Relaxed structures from a DFT study of interstitial H near the interface of Hf0.5Zr0.5O2/SiO2 on Si(001)

They can include metastable forms and reference structures, such as a clean host or a free molecule. Learned potentials proposed many of the starting structures, and made any amorphous part.

A periodic cell (H9Hf34O260Si244Zr32, net moment 1 μB), relaxed in HSE06:
579
Lattice="10.8885 10.8885 0 -10.8885 10.8885 0 1.0861 -0.355 38.0228" pbc="T T T"
O -2.557 8.113 0.224
O -8.027 13.612 0.163
O 2.865 13.614 0.167
O -2.559 18.998 0.226
Si -1.415 9.266 0.276
Si -6.85 14.735 0.298
Si 4.04 14.739 0.3
Si -1.417 20.151 0.28
Si 1.605 1.722 0.422
Si 2.018 7.052 0.391
Si -6.775 9.386 0.44
Si 4.115 9.391 0.443
Si 1.605 12.617 0.433
Si 2.014 17.938 0.385
Si -3.671 6.969 0.508
Si -3.675 17.857 0.513
Si -1.702 3.571 0.63
Si -3.374 12.683 0.588
Si 7.513 12.684 0.593
Si -1.703 14.461 0.631
Si 0.253 8.146 1.558
Si -8.052 10.94 1.632
Si 2.837 10.943 1.635
Si 0.252 19.033 1.559
Si 3.035 5.456 1.73
Si -2.399 10.902 1.726
Si 8.488 10.902 1.727
Si -5.21 13.666 1.67
Si 5.679 13.67 1.674
Si 3.032 16.347 1.73
Si -2.568 5.383 1.814
Si -5.244 8.188 1.755
Si 5.643 8.19 1.76
Si -2.57 16.271 1.817
Si 0.111 2.756 1.861
Si 0.109 13.649 1.866
Si -1.093 6.793 3.007
Si -9.354 9.532 3.008
Si 1.535 9.534 3.009
Si -6.611 12.265 2.989
Si 4.277 12.268 2.991
Si -1.094 17.681 3.008
Si 1.566 4.154 3.076
Si -6.54 6.799 3.135
Si 4.349 6.798 3.137
Si -3.848 9.569 3.055
Si 7.04 9.569 3.059
Si 1.565 15.046 3.078
Si -1.098 1.29 3.2
Si -3.957 4.108 3.169
Si -1.099 12.18 3.201
Si -3.96 14.994 3.169
Si -2.534 2.706 4.443
Si 0.219 5.486 4.448
Si -7.971 8.189 4.393
Si -2.477 8.163 4.378
Si 2.917 8.189 4.392
Si -5.253 10.913 4.391
Si 5.635 10.915 4.393
Si -7.955 13.626 4.386
Si -2.535 13.595 4.444
Si 2.932 13.628 4.387
Si -2.478 19.051 4.38
Si -5.241 5.467 4.544
Si -10.627 10.834 4.503
Si 0.262 10.835 4.503
Si -5.24 16.354 4.545
Si 0.218 16.375 4.45
Si -1.152 4.09 5.778
Si 4.256 4.08 5.81
Si -3.827 6.835 5.809
Si 1.573 6.844 5.785
Si -6.599 9.543 5.767
Si -1.148 9.497 5.801
Si 4.289 9.543 5.767
Si -9.279 12.259 5.793
Si -3.903 12.251 5.785
Si 1.609 12.26 5.793
Si 6.986 12.251 5.785
Si -1.153 14.979 5.779
Si 4.255 14.97 5.809
Si -3.827 17.723 5.811
Si 1.573 17.733 5.786
Si -1.148 20.384 5.802
Si 0.216 2.727 7.136
Si 2.914 5.473 7.14
Si -5.224 8.191 7.142
Si 5.664 8.19 7.142
Si -2.521 10.886 7.118
Si 8.366 10.885 7.118
Si -5.247 13.617 7.145
Si 0.216 13.616 7.137
Si 5.639 13.617 7.144
Si 2.913 16.36 7.141
Si -2.494 5.448 7.168
Si 0.21 8.158 7.169
Si -7.934 10.905 7.165
Si 2.954 10.906 7.164
Si -2.493 16.336 7.17
Si 0.21 19.045 7.171
Si -1.171 1.362 8.477
Si -3.889 4.082 8.499
Si 1.562 4.116 8.491
Si -6.592 6.81 8.494
Si -1.142 6.808 8.538
Si 4.297 6.811 8.495
Si -9.315 9.528 8.502
Si -3.858 9.548 8.503
Si 1.573 9.531 8.502
Si 7.029 9.547 8.505
Si -6.572 12.267 8.527
Si -1.17 12.251 8.479
Si 4.315 12.267 8.527
Si -3.886 14.971 8.502
Si 1.562 15.003 8.494
Si -1.142 17.695 8.541
Si 2.954 2.786 9.837
Si 0.17 10.87 9.832
Si 11.057 10.867 9.829
Si 2.953 13.672 9.841
Si -5.241 5.446 9.864
Si 0.212 5.443 9.885
Si 5.65 5.447 9.865
Si -7.936 8.18 9.862
Si -2.52 8.179 9.879
Si 2.954 8.183 9.861
Si 8.366 8.177 9.881
Si -5.191 10.912 9.872
Si 5.694 10.912 9.872
Si -2.538 13.597 9.86
Si 8.346 13.596 9.854
Si 0.211 16.329 9.89
Si 1.561 1.381 11.068
Si 1.561 12.269 11.078
Si -1.206 4.088 11.19
Si -3.9 6.818 11.217
Si 1.585 6.823 11.217
Si 6.988 6.817 11.224
Si -6.529 9.533 11.198
Si 4.356 9.535 11.202
Si -1.202 14.975 11.203
Si 1.586 17.708 11.221
Si 4.316 4.107 11.272
Si -1.183 9.54 11.266
Si 9.704 9.539 11.266
Si -3.861 12.248 11.29
Si 7.025 12.247 11.289
Si 4.315 14.993 11.273
Si 0.167 2.655 12.422
Si -7.917 10.978 12.393
Si 2.967 10.976 12.405
Si 0.173 13.544 12.44
Si -2.55 5.467 12.57
Si 2.964 5.519 12.604
Si -5.205 8.179 12.634
Si 0.218 8.175 12.579
Si 5.681 8.181 12.637
Si -2.55 16.355 12.58
Si 2.964 16.403 12.61
Si 0.217 19.061 12.578
Si 8.328 10.849 12.699
Si -2.558 10.851 12.7
Si -5.212 13.62 12.659
Si 5.675 13.619 12.659
Si 1.52 4.046 13.69
Si -9.218 9.608 13.728
Si 1.666 9.606 13.743
Si 1.529 14.934 13.716
Si -1.163 6.821 13.93
Si -6.614 12.205 13.925
Si -1.106 12.213 13.932
Si 4.276 12.206 13.933
Si 9.782 12.216 13.92
Si -1.16 17.71 13.939
Si -6.632 6.917 14.05
Si -3.879 15.013 14.027
Si 7.013 15.015 14.017
Si 4.249 6.923 14.05
Si -3.887 9.48 14.152
Si 7.003 9.48 14.156
Si 0.562 0.188 15.142
Si 2.611 2.526 15.05
Si 0.042 5.182 15.058
Si 2.618 13.409 15.077
Si 0.039 16.069 15.072
Si -2.167 2.973 15.183
Si -7.611 8.775 15.201
Si 3.276 8.779 15.219
Si -5.796 10.404 15.226
Si 5.094 10.404 15.232
Si 0.559 11.073 15.163
Si -2.17 13.856 15.195
Si -5.03 5.763 15.319
Si 5.85 5.769 15.316
Si -2.651 7.85 15.47
Si 8.237 7.849 15.479
O 1.56 1.398 15.593
O 1.56 12.283 15.602
O -1.05 4.086 15.661
O -1.055 14.973 15.669
O -3.828 6.767 15.772
O 7.058 6.766 15.767
H 0.83 5.804 16.143
H 0.819 16.69 16.164
O 3.025 3.367 16.377
O 3.036 14.21 16.426
O -2.726 13.093 16.528
O 8.155 13.103 16.513
O 0.307 21.127 16.531
O 0.318 10.253 16.563
H -5.52 10.827 16.628
H 5.373 10.83 16.633
O 5.12 5.407 16.726
O 2.494 8.66 16.687
O 5.142 16.262 16.727
O 2.485 19.532 16.662
O -1.983 8.113 16.956
O -1.996 18.99 16.974
Si 1.291 9.372 17.536
Si 1.281 20.247 17.502
Si 2.568 3.412 17.925
O -4.42 14.448 17.92
O -0.861 5.942 17.989
Si -3.035 13.617 18.027
Si 7.861 13.607 18.021
Si 2.573 14.281 17.973
O 6.453 14.402 17.96
O -0.867 16.824 18.016
O 1.056 4.02 18.072
Si 5.303 4.654 18.132
O 1.057 14.892 18.093
Si 5.31 15.527 18.145
Si -1.103 7.53 18.2
O 0.337 8.264 18.224
Si -1.104 18.414 18.213
O 0.337 19.143 18.207
O -1.675 3.505 18.487
O -8.263 12.805 18.501
O -1.673 14.383 18.503
O 3.812 4.21 18.619
Si -0.401 4.524 18.638
O -8.931 10.271 18.649
O 2.644 12.807 18.604
O 3.814 15.108 18.642
O 1.974 10.273 18.692
Si -0.399 15.403 18.658
O -3.43 12.411 18.997
O 7.522 12.372 18.977
O -4.951 5.573 19.311
O 5.91 5.583 19.312
Si 2.056 11.649 19.546
Si -8.848 11.666 19.46
O -1.868 7.762 19.639
O -1.841 18.679 19.662
O 0.538 1.267 19.862
O 0.551 12.13 19.93
O -4.248 10.098 19.989
O 6.659 10.093 20.006
O -0.189 4.757 20.214
O -0.186 15.638 20.232
Si -3.375 11.446 20.281
Si 7.54 11.443 20.285
O -1.783 11.141 20.469
O 9.126 11.136 20.524
Si -4.522 5.207 20.831
O -7.953 11.512 20.787
Si -4.536 16.106 20.828
O 2.928 11.468 20.887
Si -0.479 1.036 21.071
O -3.083 4.548 21.118
Si -0.524 11.912 21.089
O -3.089 15.466 21.104
Si -1.692 8.005 21.238
Hf -4.912 8.807 21.309
Hf 5.976 8.818 21.327
Si -1.701 18.906 21.267
O -4.53 6.668 21.539
O 6.333 6.687 21.529
O -5.621 15.065 21.468
O 5.257 15.073 21.463
O -0.514 8.952 21.616
O 3.255 5.787 21.726
O -6.768 8.218 21.747
O -3.826 12.108 21.673
O 7.054 12.126 21.655
O 3.187 16.648 21.671
O -0.568 19.883 21.708
Zr -1.177 4.485 21.835
Zr -1.194 15.36 21.84
O -0.84 2.417 21.91
O -0.875 13.304 21.913
O 4.134 8.262 21.951
O -3.036 8.572 22.046
O -1.568 6.6 22.098
O 7.826 8.58 22.058
O -1.576 17.493 22.102
O 2.822 3.185 22.152
Si 3.877 4.383 22.227
O 1.545 7.703 22.216
O 2.826 14.026 22.154
Si 3.838 15.26 22.172
O 1.545 18.637 22.156
O 0.255 0.324 22.335
Si 3.011 18.107 22.341
Si 3.012 7.206 22.438
O 0.108 11.171 22.387
O -5.444 10.224 22.621
O 5.403 10.284 22.612
Hf -7.791 11.968 22.687
Hf 3.134 11.94 22.796
O 0.38 4.805 23.178
Zr 0.68 9.242 23.172
O 0.375 15.692 23.17
Zr 0.726 20.153 23.166
O -8.24 10.017 23.302
O 2.576 9.986 23.328
Zr -3.313 6.672 23.369
Zr -3.325 17.538 23.372
Hf 6.571 11.76 23.548
O -6.07 12.754 23.548
Hf -4.309 11.74 23.57
O 4.879 12.837 23.605
O 1.627 1.85 23.779
O 1.579 12.714 23.751
O 3.811 15.475 23.833
O 3.844 4.573 23.891
O -4.418 5.054 23.921
O -4.442 15.919 23.884
Hf -0.425 1.58 23.964
O -2.04 4.88 23.973
Hf -0.472 12.441 23.989
O -2.485 12.881 24.048
O 8.42 12.86 24.028
O -2.05 15.781 23.97
O 3.341 18.111 24.011
O 3.337 7.208 24.103
O -5.045 7.616 24.086
O 5.861 7.624 24.103
Hf 1.831 3.861 24.214
Zr 4.435 9.213 24.176
Zr -6.435 9.254 24.227
Hf 1.816 14.719 24.2
O 0.554 7.851 24.73
O 0.581 18.753 24.713
Zr -0.473 6.036 24.788
O -0.272 10.649 24.816
O 10.677 10.675 24.781
Zr -0.475 16.938 24.755
O -2.171 18.355 24.821
O -2.199 7.44 24.864
O -4.6 10.169 24.938
O 6.253 10.177 24.923
Hf 4.929 16.806 24.937
Hf 5.018 5.939 25.052
O 3.72 11.233 25.128
Zr -3.404 14.517 25.08
Zr 7.51 14.495 25.054
O -7.102 11.159 25.232
O 0.108 3.075 25.3
O 0.109 13.964 25.298
O 1.383 5.505 25.479
O -4.384 12.643 25.505
O 1.372 16.381 25.467
O 6.572 12.599 25.553
Zr -6.404 13.131 25.706
Zr 4.531 13.098 25.778
O 2.709 13.929 25.925
O 2.672 3.072 25.954
O -5.329 14.949 26.018
O 5.594 14.951 26.002
Hf 2.13 7.336 26.084
O -7.203 8.706 26.078
O 3.682 8.785 26.073
Hf 2.117 18.218 26.073
O 6.697 6.327 26.376
O -4.37 6.436 26.436
O 3.739 16.935 26.535
O 3.744 6.067 26.581
O 8.681 9.775 26.566
O -1.086 16.922 26.645
O -1.051 6.037 26.679
O -2.277 9.764 26.682
Hf 8.332 7.61 26.834
Hf 10.609 10.478 26.84
Zr 6.893 10.66 26.775
O -2.898 3.802 26.946
H -4.807 7.204 26.87
Hf -2.479 7.696 26.887
O 1.255 9.145 26.948
Hf -0.398 10.469 26.866
Zr -4.296 10.655 26.884
O 1.473 11.696 26.94
O 1.537 0.794 26.977
Zr -7.755 10.443 27.043
Zr 3.016 10.488 26.971
O -2.912 14.675 26.969
O 1.308 20.025 26.962
O -0.915 1.49 27.128
O -0.936 12.392 27.135
Hf 0.964 2.722 27.222
Hf 0.921 13.625 27.206
O 4.705 11.801 27.405
O -6.194 12.029 27.432
O -4.292 8.644 27.636
O 6.554 8.868 27.635
Zr 6.485 15.74 28.006
Zr -4.378 15.893 27.953
O 1.885 6.888 28.118
O -0.897 7.938 28.145
O 1.873 17.753 28.105
O -0.908 18.821 28.111
O 7.283 12.053 28.215
O -0.493 3.938 28.272
O -3.638 12.094 28.25
O -0.496 14.833 28.257
O 2.264 3.773 28.415
O 2.257 14.657 28.379
Hf -2.035 13.414 28.453
Hf 8.898 13.413 28.455
Zr 3.339 16.369 28.543
Zr 3.373 5.499 28.589
O -2.859 6.162 28.579
O 4.912 14.532 28.55
O -5.978 14.709 28.597
O -2.844 17.106 28.598
Hf -0.922 5.874 28.838
Hf -0.911 16.77 28.818
O -5.677 6.38 28.89
O 5.204 6.492 28.91
O 2.811 9.695 28.944
O 10.627 10.35 28.929
O -8.137 9.694 29.033
O -0.254 10.345 28.961
Zr 0.858 8.536 29.069
Zr 0.817 19.42 29.076
Zr -5.282 12.906 29.224
Zr 5.605 12.716 29.288
O 0.919 1.884 29.462
Hf -5.066 8.306 29.48
Hf 5.781 8.395 29.467
O 0.918 12.78 29.457
O -3.581 14.417 29.481
O 7.309 14.371 29.472
O -5.469 10.395 29.561
O 5.405 10.52 29.747
O -7.1 12.404 29.997
O 3.722 12.388 29.97
O 0.187 6.965 30.215
O 0.189 17.827 30.206
Hf 2.37 2.964 30.299
O -1.635 12.783 30.34
O 9.245 12.77 30.334
Hf 2.368 13.869 30.277
O 2.9 16.004 30.433
O 2.892 5.117 30.466
O -3.464 8.202 30.483
O 7.379 8.237 30.471
Hf -7.195 10.371 30.594
Hf 3.577 10.372 30.616
Zr -0.001 11.404 30.665
Zr 10.897 11.379 30.669
O -1.323 4.67 30.835
O -1.322 15.56 30.832
O -6.4 8.49 31.011
O 4.438 8.518 30.997
O 0.97 9.383 30.978
O 0.831 20.258 30.993
O -5.022 13.434 31.331
O 5.86 13.393 31.332
Zr 7.935 14.145 31.492
Zr -2.958 14.158 31.488
O 1.984 0.859 31.674
O 1.072 3.696 31.749
O 1.977 11.756 31.702
O 1.079 14.589 31.738
Si -3.14 8.431 32.045
Si 7.721 8.435 32.033
Si -0.288 15.396 32.05
Si -0.287 4.515 32.056
O 3.531 14.293 32.13
O 3.519 3.391 32.156
O -3.795 4.953 32.171
Hf 0.312 7.883 32.232
O -3.782 15.859 32.185
Hf 0.269 18.755 32.242
O -1.674 7.895 32.309
O 2.422 18.119 32.343
O -1.715 18.75 32.296
O 2.428 7.229 32.355
O -3.408 9.981 32.396
O 7.493 9.985 32.404
O -0.997 11.017 32.373
O 9.898 11.049 32.389
Zr 2.532 16.09 32.55
Zr 2.534 5.197 32.565
Si -6.038 13.505 32.601
Si 4.844 13.504 32.604
O 0.365 5.832 32.707
O -3.065 12.622 32.72
O 7.821 12.626 32.733
O 0.363 16.709 32.711
O -7.64 9.855 32.765
O 3.233 9.861 32.802
O -4.331 7.616 32.878
O 6.521 7.629 32.868
Si -2.469 11.161 33.017
Si 8.425 11.166 33.029
O -6.6 12.019 32.965
O 4.268 12.034 32.998
O 4.762 5.978 33.054
Hf -6.807 7.969 33.054
Hf 4.089 7.977 33.054
Si -8.112 11.377 33.062
Si 2.764 11.383 33.095
O 4.772 16.872 33.055
O -1.092 3.613 33.174
Si -4.471 5.968 33.199
Si 6.406 5.975 33.201
O -1.084 14.492 33.171
O -5.444 14.215 33.943
O 5.437 14.222 33.943
O 0.333 8.727 34.031
O 0.305 19.613 34.03
O 1.957 0.79 34.385
O 1.937 11.687 34.411
O 2.459 5.244 34.52
O 2.463 16.134 34.504
O -3.658 5.841 34.605
O -2.621 10.975 34.637
O 8.265 10.978 34.647
O -3.683 16.756 34.615
Si -0.874 3.446 34.83
Si -0.88 14.34 34.829
O 3.447 7.652 34.914
O 3.433 18.543 34.914
O 0.646 2.882 35.175
O 0.642 13.789 35.186
O -1.595 7.467 35.346
O -2.069 13.403 35.349
O 3.504 2.539 35.426
O -1.221 4.915 35.395
O 3.498 13.439 35.434
O 8.82 13.406 35.352
O -1.243 15.807 35.386
O -1.61 18.36 35.356
Si 1.98 1.947 35.531
Si 2.476 6.495 35.542
Si -0.107 8.154 35.462
Si 1.972 12.852 35.547
Si -5.762 13.693 35.469
Si 5.122 13.701 35.471
Si 2.466 17.381 35.535
Si -0.12 19.039 35.465
Si -2.368 6.065 35.577
O -4.667 12.478 35.612
O 6.218 12.487 35.612
Si -2.386 16.959 35.581
Si -3.058 12.149 35.655
Si 7.827 12.155 35.661
O 0.971 7.014 35.84
O 0.958 17.892 35.827
O -0.071 9.233 36.706
O -5.442 14.692 36.719
O 5.444 14.699 36.721
O -0.07 20.117 36.709
O 1.895 1.251 36.991
O 2.901 5.919 37.001
O 1.888 12.155 37.006
O 2.889 16.806 36.995
O -2.998 6.006 37.071
O -3.007 16.892 37.079
O -2.721 11.696 37.157
O 8.16 11.701 37.163
H -0.141 3.635 37.32
H -5.044 9.604 37.251
H 5.846 9.608 37.255
H -0.142 14.532 37.323
O -6.775 7.903 37.992
O 4.114 7.907 37.997
